Relaxed structures from a DFT study of these cases:
- Ge in place of one Si atom in the top plane of the Si-terminated PtSi(011) surface; axes b < a < c
- Ge in place of one Si atom 1.9 Å below the Si-terminated PtSi(011) surface; axes b < a < c
- Ge in place of one Si atom 3.1 Å below the Si-terminated PtSi(011) surface; axes b < a < c
- Ge in place of one Si atom 5.1 Å below the Si-terminated PtSi(011) surface; axes b < a < c

They can include metastable forms, forms that only their symmetry keeps from distorting, and reference structures, such as a clean host or a free molecule. Many lattices were held, and may come from another functional. Learned potentials proposed many of the starting structures, and made any amorphous part.

A slab (1 Ge, 32 Pt and 31 Si atoms), relaxed in rev-vdW-DF2 with the first 20 atoms held:
64
Lattice="8.9815 0 0 -1.863 8.7861 0 0 0 24.9" pbc="T T F"
Si 0.197 2.176 5.5
Si 5.962 3.749 5.5
Si 3.756 6.569 5.5
Si 0.54 8.143 5.5
Pt 2.426 1.629 6.359
Pt 6.959 1.682 6.359
Pt 5.985 6.022 6.359
Pt 1.537 6.075 6.359
Pt -0.69 4.241 6.709
Pt 3.758 4.189 6.709
Pt -1.664 8.582 6.709
Pt 2.869 8.634 6.709
Si 4.755 2.121 7.567
Si 1.539 3.695 7.567
Si -0.667 6.514 7.567
Si 5.098 8.088 7.567
Si 1.659 0.991 8.597
Si 7.425 2.565 8.597
Si 5.218 5.384 8.597
Si 2.002 6.958 8.597
Pt 3.861 0.467 9.514
Pt 8.396 0.518 9.51
Pt 2.973 4.909 9.509
Pt 7.423 4.86 9.508
Pt 5.192 3.044 9.797
Pt 0.725 3.075 9.801
Pt -0.234 7.44 9.803
Pt 4.284 7.47 9.801
Si 6.167 0.958 10.63
Si 2.97 2.557 10.634
Si 0.744 5.351 10.627
Si 6.529 6.949 10.631
Si -0.143 1.428 11.734
Si 6.621 4.238 11.73
Si 3.415 5.824 11.728
Si 1.199 8.63 11.735
Pt -0.146 3.707 12.622
Pt 4.394 3.76 12.613
Pt 3.418 8.098 12.628
Pt -1.027 8.158 12.633
Pt 2.156 1.917 12.819
Pt 6.624 1.879 12.817
Pt 1.201 6.276 12.81
Pt 5.716 6.304 12.819
Si 4.402 1.457 13.721
Si 2.119 4.175 13.721
Si -1.016 5.859 13.738
Si 5.682 8.56 13.735
Si 7.969 3.164 14.915
Si 4.768 4.748 14.913
Si 2.555 7.544 14.917
Si 1.183 0.319 14.962
Pt 5.682 2.611 15.601
Pt 1.269 2.675 15.619
Pt 0.302 6.987 15.591
Pt 4.823 7.085 15.62
Pt 3.453 0.857 15.81
Pt 7.919 0.877 15.784
Pt 2.521 5.224 15.807
Pt 7.016 5.247 15.815
Si 5.708 0.328 16.751
Si 3.491 3.149 16.774
Si 0.269 4.743 16.752
Ge 7.054 7.548 17.046

A slab (1 Ge, 32 Pt and 31 Si atoms), relaxed in rev-vdW-DF2 with the first 20 atoms held:
64
Lattice="8.9815 0 0 -1.863 8.7861 0 0 0 24.9" pbc="T T F"
Si 0.197 2.176 5.5
Si 5.962 3.749 5.5
Si 3.756 6.569 5.5
Si 0.54 8.143 5.5
Pt 2.426 1.629 6.359
Pt 6.959 1.682 6.359
Pt 5.985 6.022 6.359
Pt 1.537 6.075 6.359
Pt -0.69 4.241 6.709
Pt 3.758 4.189 6.709
Pt -1.664 8.582 6.709
Pt 2.869 8.634 6.709
Si 4.755 2.121 7.567
Si 1.539 3.695 7.567
Si -0.667 6.514 7.567
Si 5.098 8.088 7.567
Si 1.659 0.991 8.597
Si 7.425 2.565 8.597
Si 5.218 5.384 8.597
Si 2.002 6.958 8.597
Pt 3.866 0.465 9.519
Pt 8.389 0.517 9.501
Pt 2.972 4.91 9.51
Pt 7.42 4.857 9.524
Pt 5.191 3.045 9.798
Pt 0.723 3.073 9.804
Pt -0.231 7.438 9.779
Pt 4.287 7.467 9.811
Si 6.165 0.956 10.635
Si 2.972 2.558 10.627
Si 0.743 5.351 10.627
Si 6.53 6.944 10.645
Si -0.146 1.43 11.728
Si 6.628 4.232 11.744
Si 3.416 5.822 11.734
Si 1.196 8.628 11.738
Pt -1.05 8.121 12.536
Pt -0.139 3.697 12.642
Pt 4.401 3.766 12.626
Pt 3.409 8.088 12.644
Pt 2.162 1.924 12.807
Pt 6.621 1.877 12.823
Pt 1.194 6.268 12.815
Pt 5.714 6.294 12.848
Si 4.401 1.459 13.739
Si 2.12 4.174 13.744
Si -1.007 5.853 13.746
Si 5.667 8.562 13.737
Ge 1.228 0.336 14.909
Si 7.989 3.139 14.938
Si 4.781 4.736 14.917
Si 2.555 7.544 14.941
Pt 5.712 2.624 15.629
Pt 4.835 7.063 15.646
Pt 1.288 2.722 15.671
Pt 0.314 6.938 15.662
Pt 7.895 0.84 15.837
Pt 2.553 5.231 15.832
Pt 7.027 5.243 15.834
Pt 3.517 0.872 15.863
Si 5.715 0.321 16.822
Si 3.538 3.17 16.814
Si 0.293 4.721 16.809
Si 7.04 7.525 16.809

A slab (1 Ge, 32 Pt and 31 Si atoms), relaxed in rev-vdW-DF2 with the first 20 atoms held:
64
Lattice="8.9815 0 0 -1.863 8.7861 0 0 0 24.9" pbc="T T F"
Si 0.197 2.176 5.5
Si 5.962 3.749 5.5
Si 3.756 6.569 5.5
Si 0.54 8.143 5.5
Pt 2.426 1.629 6.359
Pt 6.959 1.682 6.359
Pt 5.985 6.022 6.359
Pt 1.537 6.075 6.359
Pt -0.69 4.241 6.709
Pt 3.758 4.189 6.709
Pt -1.664 8.582 6.709
Pt 2.869 8.634 6.709
Si 4.755 2.121 7.567
Si 1.539 3.695 7.567
Si -0.667 6.514 7.567
Si 5.098 8.088 7.567
Si 1.659 0.991 8.597
Si 7.425 2.565 8.597
Si 5.218 5.384 8.597
Si 2.002 6.958 8.597
Pt 3.866 0.468 9.514
Pt 8.397 0.517 9.513
Pt 2.969 4.91 9.508
Pt 7.42 4.861 9.508
Pt 5.192 3.045 9.803
Pt 0.723 3.078 9.797
Pt -0.229 7.439 9.807
Pt 4.287 7.467 9.797
Si 6.162 0.95 10.641
Si 2.972 2.556 10.632
Si 0.742 5.35 10.639
Si 6.531 6.948 10.637
Si -0.138 1.425 11.73
Si 6.628 4.242 11.729
Si 3.418 5.82 11.725
Si 1.196 8.616 11.733
Pt -0.141 3.728 12.628
Pt 4.4 3.792 12.607
Pt -1.022 8.143 12.639
Pt 3.428 8.057 12.617
Pt 2.097 1.919 12.788
Pt 6.675 1.884 12.811
Pt 1.209 6.265 12.834
Pt 5.738 6.313 12.831
Si 2.127 4.157 13.736
Si -1.011 5.842 13.745
Si 5.674 8.561 13.737
Ge 4.398 1.465 13.761
Si 1.218 0.326 14.939
Si 7.968 3.124 14.935
Si 4.773 4.698 14.93
Si 2.547 7.523 14.944
Pt 1.273 2.652 15.628
Pt 0.278 6.974 15.641
Pt 4.826 7.044 15.63
Pt 5.719 2.599 15.736
Pt 7.931 0.816 15.829
Pt 2.517 5.206 15.829
Pt 7.023 5.231 15.832
Pt 3.45 0.824 15.932
Si 5.707 0.288 16.814
Si 3.485 3.135 16.822
Si 0.282 4.694 16.791
Si 7.053 7.525 16.79

A slab (1 Ge, 32 Pt and 31 Si atoms), relaxed in rev-vdW-DF2 with the first 20 atoms held:
64
Lattice="8.9815 0 0 -1.863 8.7861 0 0 0 24.9" pbc="T T F"
Si 0.197 2.176 5.5
Si 5.962 3.749 5.5
Si 3.756 6.569 5.5
Si 0.54 8.143 5.5
Pt 2.426 1.629 6.359
Pt 6.959 1.682 6.359
Pt 5.985 6.022 6.359
Pt 1.537 6.075 6.359
Pt -0.69 4.241 6.709
Pt 3.758 4.189 6.709
Pt -1.664 8.582 6.709
Pt 2.869 8.634 6.709
Si 4.755 2.121 7.567
Si 1.539 3.695 7.567
Si -0.667 6.514 7.567
Si 5.098 8.088 7.567
Si 1.659 0.991 8.597
Si 7.425 2.565 8.597
Si 5.218 5.384 8.597
Si 2.002 6.958 8.597
Pt 3.886 0.5 9.436
Pt 8.399 0.517 9.518
Pt 7.417 4.849 9.519
Pt 2.975 4.916 9.518
Pt 5.198 3.05 9.814
Pt 0.728 3.076 9.805
Pt -0.245 7.427 9.777
Pt 4.29 7.476 9.806
Si 6.171 0.955 10.64
Si 2.973 2.566 10.64
Si 0.741 5.352 10.647
Si 6.527 6.942 10.647
Si -0.137 1.42 11.744
Si 6.622 4.226 11.739
Si 3.42 5.82 11.743
Ge 1.215 8.606 11.722
Pt -0.153 3.689 12.633
Pt 4.395 3.758 12.637
Pt -1.069 8.146 12.672
Pt 3.481 8.071 12.673
Pt 2.149 1.941 12.845
Pt 6.625 1.877 12.832
Pt 5.728 6.276 12.842
Pt 1.211 6.232 12.861
Si 4.413 1.455 13.748
Si 2.123 4.16 13.759
Si -1.013 5.827 13.751
Si 5.682 8.556 13.757
Si 1.214 0.334 14.944
Si 7.979 3.135 14.938
Si 4.77 4.721 14.938
Si 2.557 7.527 14.942
Pt 5.707 2.591 15.639
Pt 0.283 6.981 15.635
Pt 4.839 7.056 15.649
Pt 1.274 2.666 15.654
Pt 3.465 0.845 15.834
Pt 7.94 0.828 15.842
Pt 2.518 5.218 15.842
Pt 7.023 5.235 15.841
Si 5.705 0.317 16.805
Si 3.504 3.136 16.807
Si 0.28 4.711 16.808
Si 7.063 7.53 16.808
